Relaxed structures from a DFT study of the intrinsic stacking fault on (111) in a random zinc-blende In0.25Al0.75P alloy

They can include metastable forms and reference structures, such as a clean host or a free molecule. Learned potentials proposed many of the starting structures, and made any amorphous part.

The alloy (54 Al, 18 In and 72 P atoms), relaxed in r2SCAN:
144
Lattice="11.8373 -6.8343 0 0 13.6685 0 0 -2.2781 19.3517" pbc="T T T"
In 9.93 -5.696 0.416
In 3.9 -2.296 0.435
Al 7.959 -2.255 0.367
Al 9.85 1.139 0.404
Al 1.961 1.169 0.39
Al 5.975 1.187 0.398
Al 7.872 4.52 0.443
Al 11.833 4.534 0.411
Al 0.029 4.588 0.369
Al 3.912 4.573 0.376
In 5.912 7.914 0.418
Al 1.9 7.955 0.4
P 7.951 -2.444 2.719
P 0.147 4.502 2.746
P 1.865 1.082 2.766
P 6.052 1.198 2.759
P 9.858 1.245 2.777
P 7.858 4.588 2.831
P 11.792 4.561 2.801
P 3.958 4.733 2.75
P 1.941 7.998 2.807
P 9.877 -5.716 2.964
P 3.818 -2.365 2.953
P 5.917 7.976 2.954
Al 1.892 -1.155 3.576
In 5.959 -1.185 3.625
In 9.923 -1.147 3.632
Al 0.007 2.289 3.625
In 3.937 2.332 3.575
Al 7.924 2.335 3.645
Al 11.819 2.305 3.58
Al 1.99 5.747 3.596
Al 9.829 5.667 3.621
Al 7.901 -4.607 3.669
Al 5.922 5.721 3.655
Al 3.919 9.056 3.671
P 1.933 -1.132 5.911
P 11.695 2.219 5.957
P 0.018 2.442 6
P 9.703 5.597 5.991
P 5.906 5.703 6.042
P 1.983 5.768 6
P 4.061 9.037 6.039
P 7.927 -4.581 6.055
P 7.853 2.246 6.053
P 3.963 2.422 6.109
P 6.088 -1.23 6.153
P 9.901 -1.154 6.167
In 11.735 -6.801 6.814
Al 9.858 -3.424 6.847
In 3.98 -0.006 6.836
Al 9.804 3.376 6.839
Al 1.986 3.523 6.802
Al 5.947 3.475 6.849
Al 7.853 6.827 6.838
Al 0.013 6.852 6.826
In 1.949 10.195 6.845
Al 5.977 -3.483 6.886
Al 7.969 -0.005 6.889
Al 3.961 6.819 6.853
P 9.788 -3.523 9.214
P 9.853 3.42 9.238
P 2.075 3.503 9.156
P 5.941 3.571 9.223
P 7.86 6.841 9.24
P 0.041 6.991 9.2
P 11.679 -6.909 9.337
P 5.915 -3.465 9.277
P 3.933 -0.161 9.345
P 8.065 -0.08 9.257
P 3.943 6.88 9.252
P 1.948 10.261 9.385
Al 7.898 -2.345 10.029
In 5.98 1.154 10.006
Al 3.956 4.63 10.04
Al 7.926 4.598 10.032
Al 9.789 -5.726 10.103
Al 3.955 -2.377 10.119
In 11.815 -2.236 10.062
In 1.917 1.152 10.093
Al 9.923 1.18 10.06
Al 11.799 4.529 10.114
Al 5.917 7.949 10.084
Al 1.993 7.996 10.085
P 7.907 -2.432 12.411
P 3.799 4.616 12.431
P 8.026 4.624 12.416
P 9.862 -5.686 12.503
P 3.949 -2.441 12.499
P 5.931 1.163 12.504
P 10.002 1.218 12.457
P 5.921 7.899 12.499
P 1.97 7.954 12.474
P 0.045 11.423 12.506
P 11.783 -2.258 12.605
P 1.821 1.238 12.611
Al 5.948 -3.492 13.248
Al 11.788 -6.83 13.342
Al 9.853 -3.447 13.324
In 7.959 -0.052 13.317
In 3.891 -0.026 13.333
In 5.917 3.522 13.337
Al 9.929 3.466 13.267
Al 0.031 6.841 13.297
Al 3.908 6.832 13.271
Al 7.935 6.832 13.272
Al 1.953 10.194 13.28
Al 1.908 3.474 13.361
P 6.028 -3.351 15.615
P 9.87 -3.419 15.725
P 0.025 -0.002 15.744
P 9.869 3.521 15.652
P 0.053 6.749 15.675
P 3.84 6.768 15.664
P 8.037 6.762 15.66
P 1.874 10.165 15.669
P 7.781 -0.049 15.846
P 1.948 3.42 15.752
P 3.924 0.155 15.85
P 5.908 3.464 15.879
Al 9.909 -5.688 16.498
Al 11.831 -2.299 16.534
Al 3.886 4.554 16.54
Al 7.921 4.552 16.513
Al 1.927 7.924 16.493
In 5.947 7.942 16.456
Al 0.002 11.391 16.492
In 3.931 -2.269 16.551
Al 7.924 -2.299 16.56
Al 1.937 1.179 16.56
Al 5.902 1.189 16.611
In 9.874 1.161 16.57
P 9.911 -5.587 18.877
P 11.794 -2.271 18.942
P 1.955 1.148 18.949
P 7.938 4.417 18.875
P 3.795 4.522 18.906
P 1.854 7.887 18.879
P 0.138 11.303 18.872
P 6.031 -5.646 18.968
P 7.899 -2.269 18.952
P 5.903 1.169 18.992
P 3.972 -2.15 19.08
P 9.853 1.138 19.098

The alloy (54 Al, 18 In and 72 P atoms), relaxed in r2SCAN:
144
Lattice="11.8373 -6.8343 0 0 13.6685 0 1.9729 1.139 19.3533" pbc="T T T"
Al 7.961 -2.253 0.363
Al 11.866 -2.247 0.369
Al 9.855 1.138 0.403
Al 1.96 1.172 0.389
Al 5.977 1.189 0.398
Al 7.875 4.517 0.445
Al 11.83 4.533 0.408
Al 3.916 4.578 0.379
Al 1.904 7.949 0.4
In 5.902 7.91 0.42
In 9.923 7.975 0.415
In 3.893 11.381 0.423
P 7.952 -2.445 2.715
P 11.979 -2.335 2.746
P 3.959 4.735 2.75
P 1.859 1.081 2.764
P 6.052 1.199 2.756
P 9.86 1.243 2.777
P 7.86 4.585 2.835
P 11.79 4.559 2.799
P 1.943 7.993 2.806
P 3.813 11.302 2.942
P 5.915 7.97 2.957
P 9.873 7.95 2.965
Al 11.839 -4.545 3.629
In 5.955 -1.188 3.607
In 9.92 -1.147 3.635
In 3.933 2.332 3.564
Al 7.925 2.332 3.646
Al 11.821 2.303 3.578
Al 1.988 5.742 3.594
Al 9.829 5.665 3.627
Al 1.89 12.513 3.572
Al 5.923 5.716 3.662
Al 3.919 9.057 3.669
Al 7.899 9.063 3.669
P 1.939 12.538 5.907
P 11.845 -4.385 6.005
P 11.702 2.223 5.956
P 9.708 5.6 6
P 1.98 5.764 5.995
P 4.067 9.041 6.037
P 6.085 -1.227 6.131
P 7.855 2.249 6.056
P 3.955 2.428 6.094
P 5.908 5.697 6.051
P 7.927 9.095 6.056
P 9.896 -1.143 6.17
In 3.986 0.004 6.819
Al 11.853 0.019 6.82
Al 9.81 3.374 6.845
Al 1.98 3.52 6.805
Al 3.956 6.818 6.841
Al 7.852 6.834 6.837
In 11.747 6.872 6.815
In 1.957 10.197 6.847
Al 9.849 -3.408 6.858
Al 7.953 -0.005 6.885
Al 5.938 3.46 6.851
Al 5.979 10.199 6.884
P 9.778 -3.499 9.232
P 11.88 0.154 9.192
P 9.86 3.41 9.247
P 2.072 3.494 9.162
P 5.921 3.534 9.229
P 3.927 6.879 9.234
P 7.852 6.853 9.237
P 3.944 -0.153 9.322
P 8.034 -0.086 9.252
P 11.7 6.766 9.339
P 5.917 10.227 9.276
P 1.959 10.26 9.388
Al 9.905 1.145 10.033
Al 3.951 4.633 10.032
Al 7.906 4.59 9.977
Al 5.888 7.971 10.046
Al 7.888 -2.331 10.084
In 11.825 -2.231 10.075
In 1.947 1.146 10.118
In 5.97 1.131 10.095
Al 11.812 4.531 10.112
Al 1.986 7.997 10.091
Al 9.802 7.953 10.072
Al 3.957 11.316 10.119
P 7.901 4.568 12.329
P 9.89 0.987 12.413
P 3.801 4.639 12.421
P 5.775 8.025 12.435
P 9.982 8.044 12.444
P 7.895 -2.345 12.501
P 11.958 4.629 12.495
P 1.929 7.976 12.486
P 3.949 11.374 12.502
P 11.849 -2.272 12.623
P 5.927 1.001 12.626
P 2.024 1.183 12.651
Al 9.895 -3.421 13.305
Al 3.935 -0.062 13.341
Al 7.938 -0.072 13.27
Al 11.847 -0.008 13.325
In 5.867 3.449 13.301
In 9.892 3.372 13.301
Al 3.874 6.858 13.291
In 7.882 6.892 13.31
Al 11.883 6.881 13.301
Al 2.005 10.23 13.275
Al 5.887 10.244 13.278
Al 1.972 3.446 13.369
P 8.015 0.057 15.635
P 10.011 -3.494 15.686
P 3.854 -0.098 15.716
P 11.852 0.014 15.725
P 3.914 6.825 15.699
P 11.839 6.935 15.68
P 2.026 10.151 15.659
P 5.819 10.177 15.669
P 2.025 3.43 15.764
P 9.734 3.371 15.832
P 5.899 3.594 15.824
P 7.88 6.866 15.856
In 7.92 -2.317 16.476
Al 11.892 -2.262 16.494
Al 1.979 1.143 16.502
In 5.916 1.165 16.537
Al 1.978 7.947 16.53
Al 5.854 7.954 16.513
Al 9.885 7.96 16.522
Al 3.899 11.321 16.5
Al 9.903 1.126 16.562
Al 3.923 4.611 16.572
Al 7.871 4.61 16.619
In 11.844 4.562 16.559
P 11.885 -2.167 18.874
P 2.107 1.055 18.88
P 9.902 7.831 18.883
P 5.766 7.933 18.887
P 1.936 7.978 18.939
P 3.822 11.296 18.883
P 8 -2.229 18.983
P 9.876 1.153 18.953
P 3.935 4.571 18.957
P 7.877 4.588 18.996
P 5.946 1.278 19.071
P 11.825 4.551 19.091

The alloy (54 Al, 18 In and 72 P atoms), relaxed in r2SCAN:
144
Lattice="11.8373 -6.8343 0 0 13.6685 0 -1.9729 1.139 19.3527" pbc="T T T"
In 9.922 -5.696 0.417
Al 7.961 -2.253 0.36
Al 9.853 1.141 0.402
Al 1.956 1.173 0.394
Al 5.975 1.187 0.394
Al 7.875 4.522 0.444
Al 0.029 4.587 0.372
Al 3.907 4.575 0.382
In 5.907 7.905 0.42
Al 1.904 7.951 0.401
Al -0.006 11.369 0.409
In 3.895 11.375 0.423
P 7.954 -2.447 2.712
P 0.148 4.499 2.749
P 1.863 1.084 2.77
P 6.053 1.198 2.753
P 9.865 1.244 2.774
P 7.862 4.589 2.832
P 3.957 4.733 2.756
P 1.945 7.993 2.809
P -0.043 11.396 2.798
P 3.815 11.302 2.943
P 5.917 7.969 2.956
P 9.875 7.951 2.966
In 5.959 -1.188 3.607
In 9.923 -1.149 3.628
Al 0.003 2.289 3.632
In 3.938 2.331 3.578
Al 7.928 2.333 3.634
Al 1.989 5.744 3.606
Al 9.832 5.665 3.622
Al -0.014 9.141 3.578
Al 1.893 12.515 3.575
Al 5.922 5.716 3.662
Al 3.921 9.058 3.669
Al 7.898 9.061 3.668
P 1.935 12.545 5.91
P 7.859 2.246 6.039
P 0.007 2.446 6.008
P 9.708 5.597 5.991
P 1.979 5.766 6.012
P 4.064 9.047 6.037
P -0.136 9.065 5.957
P 6.087 -1.225 6.131
P 3.961 2.429 6.114
P 5.904 5.699 6.051
P 7.92 9.088 6.055
P 9.897 -1.15 6.162
In 3.988 -0.001 6.827
Al 9.803 3.375 6.839
Al 1.978 3.516 6.818
Al 5.959 3.463 6.848
Al 7.857 6.823 6.833
Al 0.006 6.861 6.818
In 1.957 10.206 6.85
In -0.099 13.705 6.821
Al 9.843 -3.418 6.851
Al 7.963 -0.003 6.873
Al 3.958 6.829 6.852
Al 5.978 10.202 6.885
P 9.766 -3.514 9.221
P 8.054 -0.081 9.237
P 9.847 3.413 9.241
P 2.066 3.487 9.179
P 5.967 3.54 9.223
P 7.871 6.835 9.232
P 3.94 6.897 9.249
P 0.025 7.009 9.188
P 3.954 -0.163 9.332
P 5.919 10.234 9.278
P -0.152 13.594 9.346
P 1.96 10.276 9.391
In -0.041 4.618 10.035
Al 3.985 4.627 9.973
Al 5.935 7.975 10.037
Al 7.893 -2.317 10.069
In 1.941 1.12 10.115
In 5.988 1.131 10.063
Al 9.892 1.169 10.063
Al 7.93 4.598 10.051
Al 1.971 8.01 10.077
Al 9.794 7.951 10.097
Al -0.046 11.353 10.108
Al 3.962 11.307 10.15
P 3.949 4.561 12.327
P 8.025 4.634 12.449
P 6.046 8.028 12.419
P 9.903 -5.658 12.491
P 7.903 -2.277 12.479
P 9.823 1.156 12.466
P 1.832 8.018 12.458
P -0.012 11.377 12.494
P 1.965 1.002 12.644
P 5.943 0.992 12.58
P -0.15 4.644 12.566
P 3.957 11.311 12.55
Al 5.977 -3.428 13.278
Al 9.823 -3.416 13.331
Al 3.969 -0.083 13.315
Al 7.927 -0.037 13.32
In 1.934 3.441 13.34
In 5.958 3.411 13.318
Al 9.889 3.401 13.271
Al -0.08 6.883 13.325
In 3.946 6.886 13.307
Al 7.956 6.88 13.26
Al 1.931 10.242 13.283
Al -0.045 13.616 13.311
P 7.899 6.936 15.646
P 6.075 -3.492 15.665
P 9.899 -3.422 15.735
P 7.919 -0.007 15.723
P 4.048 0.055 15.67
P 9.908 3.313 15.656
P -0.035 6.834 15.724
P 1.862 10.181 15.673
P -0.114 13.575 15.694
P 5.793 3.385 15.846
P 1.961 3.592 15.855
P 3.938 6.869 15.855
Al 9.86 -5.693 16.501
Al 7.949 -2.274 16.5
Al 5.961 1.124 16.549
Al 9.864 1.112 16.541
Al 1.91 7.959 16.521
Al 5.948 7.962 16.504
Al -0.06 11.326 16.493
In 3.976 11.34 16.473
In 1.946 1.159 16.551
Al -0.036 4.603 16.556
Al 3.93 4.617 16.636
In 7.902 4.574 16.561
P 7.94 -2.171 18.878
P 9.824 1.145 18.946
P 5.932 1.153 18.944
P -0.019 4.568 18.947
P 5.961 7.832 18.868
P 1.82 7.933 18.894
P -0.126 11.299 18.878
P -1.841 14.724 18.879
P 4.057 -2.236 18.981
P 3.928 4.591 19.009
P 1.993 1.274 19.081
P 7.881 4.555 19.091

The alloy (54 Al, 18 In and 72 P atoms), relaxed in r2SCAN:
144
Lattice="11.8373 -6.8343 0 0 13.6685 0 1.9729 1.139 19.3508" pbc="T T T"
Al 7.971 -2.249 0.365
Al 11.87 -2.247 0.377
Al 9.863 1.139 0.405
Al 1.951 1.165 0.407
Al 5.986 1.194 0.388
Al 7.867 4.515 0.433
Al 11.813 4.522 0.411
Al 3.927 4.582 0.371
In 5.906 7.919 0.434
Al 1.912 7.952 0.399
In 9.897 7.969 0.409
In 3.894 11.377 0.432
P 7.956 -2.439 2.718
P 6.058 1.207 2.748
P 3.967 4.734 2.745
P 11.982 -2.335 2.754
P 1.858 1.08 2.781
P 9.867 1.245 2.779
P 7.859 4.586 2.822
P 11.786 4.553 2.801
P 1.949 7.994 2.806
P 5.918 7.976 2.966
P 9.867 7.951 2.96
P 3.815 11.306 2.95
Al 11.834 -4.546 3.634
In 5.958 -1.177 3.606
In 9.925 -1.145 3.641
In 3.938 2.332 3.566
Al 7.93 2.335 3.64
Al 11.826 2.3 3.584
Al 1.996 5.742 3.592
Al 9.825 5.665 3.618
Al 1.886 12.51 3.58
Al 5.926 5.717 3.659
Al 3.919 9.061 3.675
Al 7.901 9.069 3.674
P 1.929 12.536 5.917
P 11.84 -4.394 6.012
P 7.855 2.247 6.048
P 11.703 2.218 5.961
P 9.697 5.595 5.987
P 5.908 5.698 6.046
P 1.988 5.762 5.993
P 4.063 9.049 6.043
P 6.085 -1.217 6.132
P 3.961 2.426 6.099
P 7.924 9.098 6.06
P 9.901 -1.148 6.177
In 3.981 0.002 6.828
Al 11.862 0.013 6.823
Al 9.807 3.373 6.834
Al 1.98 3.516 6.799
Al 3.962 6.825 6.841
Al 7.85 6.834 6.834
In 11.728 6.861 6.82
Al 9.848 -3.413 6.87
Al 7.961 -0.002 6.886
Al 5.947 3.464 6.851
In 1.951 10.197 6.863
Al 5.979 10.21 6.882
P 9.775 -3.503 9.246
P 11.901 0.146 9.194
P 9.856 3.409 9.233
P 2.076 3.49 9.153
P 5.944 3.545 9.229
P 3.948 6.892 9.234
P 7.854 6.854 9.233
P 3.939 -0.145 9.334
P 8.052 -0.074 9.253
P 11.664 6.745 9.344
P 5.92 10.251 9.272
P 1.952 10.263 9.407
Al 9.93 1.156 10.021
Al 3.965 4.637 9.996
Al 7.924 4.6 9.995
Al 5.911 7.998 10.035
Al 7.892 -2.312 10.083
In 11.828 -2.242 10.07
In 1.908 1.133 10.078
In 5.979 1.14 10.068
Al 11.79 4.51 10.129
Al 2.005 7.995 10.091
Al 9.784 7.951 10.096
Al 3.952 11.318 10.12
P 10.039 1.049 12.391
P 3.832 4.627 12.359
P 7.997 4.624 12.355
P 5.904 8.134 12.414
P 7.916 -2.272 12.493
P 11.821 4.515 12.524
P 2.005 7.962 12.481
P 9.831 7.992 12.485
P 3.923 11.377 12.498
P 11.852 -2.311 12.613
P 5.935 1.027 12.583
P 1.795 1.061 12.592
Al 5.905 -1.217 13.295
Al 9.9 -1.149 13.275
Al 11.89 2.238 13.276
In 3.873 2.287 13.319
In 8.014 2.273 13.297
Al 1.959 5.72 13.314
In 5.916 5.747 13.277
Al 9.88 5.725 13.256
Al 3.928 9.128 13.287
Al 7.884 9.125 13.267
Al 1.95 12.483 13.292
Al 11.762 -4.57 13.367
P 9.763 5.738 15.635
P 5.807 -1.207 15.666
P 9.976 -1.069 15.654
P 11.884 2.161 15.666
P 2.007 5.702 15.714
P 7.859 8.958 15.652
P 3.926 9.08 15.688
P 2.057 12.586 15.667
P 11.797 -4.553 15.764
P 3.823 2.387 15.836
P 8.042 2.355 15.829
P 5.897 5.664 15.827
In 7.925 -2.315 16.474
Al 11.877 -2.254 16.483
Al 1.943 1.142 16.527
In 11.825 4.553 16.522
Al 1.991 7.944 16.527
Al 5.871 7.947 16.504
Al 9.839 7.941 16.481
Al 3.898 11.335 16.497
Al 9.941 1.136 16.553
In 5.915 1.17 16.568
Al 3.92 4.601 16.597
Al 7.898 4.603 16.571
P 11.891 -2.168 18.873
P 2.091 1.044 18.905
P 9.877 7.823 18.855
P 5.778 7.943 18.886
P 1.944 7.977 18.942
P 3.817 11.301 18.886
P 8.009 -2.223 18.986
P 9.892 1.156 18.951
P 3.94 4.567 18.981
P 7.88 4.59 18.962
P 5.944 1.279 19.1
P 11.809 4.544 19.065

The alloy (54 Al, 18 In and 72 P atoms), relaxed in r2SCAN:
144
Lattice="11.8373 -6.8343 0 0 13.6685 0 -1.9729 1.139 19.3512" pbc="T T T"
In 9.91 -5.697 0.421
Al 7.967 -2.256 0.371
Al 9.865 1.134 0.411
Al 1.949 1.171 0.395
Al 5.971 1.192 0.386
Al 7.862 4.526 0.437
Al 0.048 4.57 0.37
Al 3.915 4.576 0.366
Al 1.924 7.949 0.401
In 5.901 7.918 0.429
Al -0.014 11.367 0.418
In 3.887 11.379 0.424
P 7.955 -2.444 2.722
P 6.051 1.206 2.746
P 0.154 4.49 2.748
P 3.959 4.733 2.741
P 1.858 1.083 2.772
P 9.868 1.243 2.784
P 7.854 4.588 2.827
P 1.953 7.995 2.808
P -0.047 11.394 2.806
P 3.813 11.308 2.944
P 9.869 7.949 2.969
P 5.913 7.975 2.963
In 5.958 -1.178 3.605
In 9.931 -1.152 3.631
Al 0 2.284 3.636
In 3.935 2.333 3.57
Al 7.926 2.334 3.636
Al 1.995 5.742 3.595
Al 9.825 5.663 3.623
Al -0.008 9.138 3.583
Al 1.889 12.514 3.581
Al 5.92 5.717 3.657
Al 3.92 9.064 3.677
Al 7.898 9.064 3.676
P 1.929 12.537 5.918
P 7.855 2.248 6.043
P 0.006 2.439 6.012
P 9.701 5.595 5.993
P 5.905 5.7 6.044
P 1.991 5.762 5.998
P -0.128 9.057 5.961
P 4.066 9.05 6.045
P 7.923 -4.574 6.062
P 6.086 -1.215 6.13
P 3.963 2.426 6.103
P 9.908 -1.151 6.167
In 3.978 -0.001 6.827
Al 9.806 3.37 6.833
Al 1.981 3.513 6.803
Al 3.962 6.827 6.848
Al 7.85 6.829 6.834
Al 0.026 6.851 6.817
In -0.106 13.699 6.829
Al 9.849 -3.415 6.862
Al 7.969 -0.003 6.874
Al 5.95 3.469 6.85
In 1.958 10.2 6.869
Al 5.978 10.214 6.883
P 9.773 -3.506 9.236
P 8.058 -0.075 9.239
P 9.849 3.403 9.232
P 2.067 3.485 9.158
P 5.943 3.554 9.229
P 7.849 6.845 9.234
P 3.947 6.895 9.245
P 0.061 6.988 9.187
P 5.915 -3.41 9.273
P 3.927 -0.15 9.334
P 1.96 10.265 9.415
P -0.173 13.587 9.356
In 5.976 1.138 10.022
Al 9.929 1.151 10.029
Al 3.955 4.634 9.994
Al 7.927 4.595 10.016
Al 5.917 8.006 10.033
Al 7.895 -2.312 10.068
In 1.911 1.135 10.109
In -0.019 4.604 10.057
Al 1.999 7.997 10.098
Al 9.771 7.951 10.095
Al -0.051 11.342 10.108
Al 3.956 11.324 10.15
P 10.036 1.039 12.405
P 3.816 4.618 12.355
P 8.009 4.614 12.387
P 5.924 8.152 12.408
P 7.928 -2.271 12.473
P 5.933 1.021 12.524
P 1.99 7.961 12.491
P 9.813 7.995 12.484
P -0.024 11.342 12.488
P 3.937 11.386 12.543
P 1.807 1.067 12.634
P -0.001 4.538 12.596
In 5.903 5.755 13.228
Al 7.889 -4.515 13.3
Al 5.951 -1.195 13.292
Al 9.887 -1.156 13.306
In 7.993 2.241 13.296
Al -0.094 2.282 13.328
In 3.912 2.283 13.335
Al 1.942 5.711 13.314
Al 9.906 5.731 13.261
Al 0.035 9.084 13.285
Al 3.933 9.11 13.276
Al 1.92 12.466 13.292
P 9.951 5.766 15.644
P 6.046 -1.088 15.666
P 9.88 -1.123 15.708
P -0.139 2.373 15.696
P 1.958 5.663 15.716
P 3.926 8.95 15.658
P -0.018 9.079 15.687
P 7.864 9.12 15.715
P 1.863 12.457 15.665
P 7.953 2.177 15.826
P 5.823 5.734 15.757
P 4.08 2.356 15.856
Al 9.842 -5.681 16.5
Al 7.939 -2.267 16.494
In 1.935 1.175 16.547
Al -0.022 4.587 16.517
Al 1.93 7.931 16.481
Al 5.911 7.959 16.496
Al -0.049 11.339 16.488
In 3.982 11.348 16.47
Al 5.982 1.122 16.576
Al 9.906 1.1 16.571
Al 3.924 4.603 16.588
In 7.908 4.582 16.582
P 7.947 -2.171 18.88
P 0 4.556 18.922
P 5.942 7.839 18.868
P 1.835 7.93 18.868
P -0.134 11.297 18.88
P -1.85 14.719 18.883
P 4.058 -2.223 18.984
P 9.848 1.132 18.974
P 5.936 1.151 18.971
P 3.924 4.593 18.976
P 1.984 1.279 19.082
P 7.871 4.553 19.111

The alloy (54 Al, 18 In and 72 P atoms), relaxed in r2SCAN:
144
Lattice="11.8373 -6.8343 0 0 13.6685 0 0 -2.2781 19.3524" pbc="T T T"
In 9.919 -5.696 0.429
In 3.887 -2.275 0.426
Al 7.965 -2.24 0.365
Al 9.86 1.131 0.405
Al 1.95 1.16 0.397
Al 5.98 1.185 0.386
Al 7.868 4.508 0.433
Al 11.824 4.531 0.409
Al 0.032 4.579 0.362
Al 3.917 4.561 0.364
In 5.906 7.931 0.442
Al 1.903 7.958 0.41
P 7.957 -2.44 2.717
P 6.054 1.196 2.745
P 0.15 4.495 2.742
P 3.963 4.725 2.74
P 1.86 1.076 2.773
P 9.864 1.238 2.779
P 7.855 4.58 2.823
P 11.787 4.557 2.799
P 1.943 7.996 2.814
P 3.812 -2.36 2.945
P 9.872 -5.718 2.975
P 5.915 7.977 2.974
Al 1.885 -1.16 3.58
In 5.959 -1.185 3.61
In 9.931 -1.152 3.638
Al 0.004 2.288 3.632
In 3.939 2.327 3.568
Al 7.925 2.33 3.637
Al 11.821 2.303 3.585
Al 1.996 5.741 3.59
Al 9.823 5.661 3.621
Al 7.9 -4.599 3.677
Al 5.922 5.714 3.656
Al 3.916 9.064 3.678
P 1.926 -1.133 5.915
P 7.855 2.25 6.044
P 11.705 2.224 5.964
P 0.008 2.445 6.008
P 9.696 5.595 5.992
P 5.907 5.701 6.045
P 1.99 5.766 5.994
P 4.06 9.051 6.047
P 7.923 -4.569 6.063
P 6.088 -1.217 6.134
P 3.964 2.427 6.101
P 9.905 -1.15 6.172
In 11.727 -6.802 6.815
In 3.979 -0.001 6.816
Al 9.806 3.37 6.837
Al 1.984 3.519 6.796
Al 3.964 6.826 6.848
Al 7.849 6.835 6.836
Al 0.023 6.851 6.821
Al 5.974 -3.459 6.887
Al 9.85 -3.416 6.866
Al 7.968 0.002 6.877
Al 5.949 3.469 6.853
In 1.953 10.202 6.873
P 2.074 3.491 9.149
P 9.773 -3.512 9.241
P 8.058 -0.068 9.241
P 9.856 3.4 9.237
P 5.948 3.552 9.232
P 3.953 6.888 9.247
P 7.852 6.853 9.238
P 0.058 6.981 9.193
P 11.666 -6.918 9.338
P 5.911 -3.419 9.278
P 3.93 -0.154 9.32
P 1.958 10.264 9.42
In 5.97 1.135 10.027
Al 9.93 1.15 10.045
Al 3.962 4.629 10.005
Al 7.935 4.602 10.004
Al 9.785 -5.725 10.104
Al 3.955 -2.341 10.149
Al 7.89 -2.307 10.054
In 11.822 -2.242 10.058
In 1.913 1.136 10.075
Al 11.787 4.517 10.114
Al 2.002 7.991 10.087
Al 5.916 7.999 10.055
P 7.918 -2.259 12.448
P 10.035 1.043 12.43
P 3.821 4.61 12.372
P 8.019 4.63 12.367
P 5.921 8.142 12.441
P 9.837 -5.685 12.498
P 3.935 -2.266 12.541
P 5.917 1.02 12.531
P 11.814 4.531 12.499
P 1.994 7.957 12.471
P 1.807 1.07 12.587
P 0.005 4.523 12.597
Al 7.915 -4.501 13.257
Al 1.925 -1.173 13.294
Al 5.95 -1.194 13.309
Al 9.886 -1.178 13.287
In 7.973 2.262 13.27
Al 1.94 5.711 13.306
In 5.915 5.732 13.252
Al 9.896 5.724 13.308
Al 0.056 9.102 13.261
Al 3.916 9.131 13.265
Al 11.773 -4.566 13.355
In 3.888 2.267 13.353
P 8.009 -4.493 15.64
P 3.837 9.05 15.639
P 0.089 9.172 15.643
P 9.897 -1.244 15.676
P 1.855 -1.055 15.67
P 6.052 -1.081 15.694
P 0.009 2.283 15.743
P 1.961 5.668 15.705
P 9.843 5.7 15.722
P 7.808 2.328 15.788
P 5.897 5.535 15.787
P 3.919 2.257 15.886
Al 9.895 -5.683 16.494
Al 7.942 -2.28 16.523
In 3.934 -2.237 16.523
Al 0.009 4.534 16.529
Al 7.902 4.542 16.54
Al 11.83 4.566 16.489
Al 1.931 7.93 16.488
In 5.951 7.96 16.483
Al 1.935 1.145 16.555
Al 5.914 1.148 16.57
In 9.885 1.133 16.561
Al 3.889 4.531 16.563
P 9.906 -5.589 18.88
P 7.909 -2.256 18.929
P 11.807 -2.275 18.944
P 7.921 4.418 18.904
P 3.798 4.522 18.931
P 1.846 7.887 18.88
P 0.124 11.301 18.876
P 6.029 -5.625 18.995
P 1.956 1.128 18.95
P 5.906 1.154 18.963
P 3.966 -2.129 19.06
P 9.851 1.124 19.093
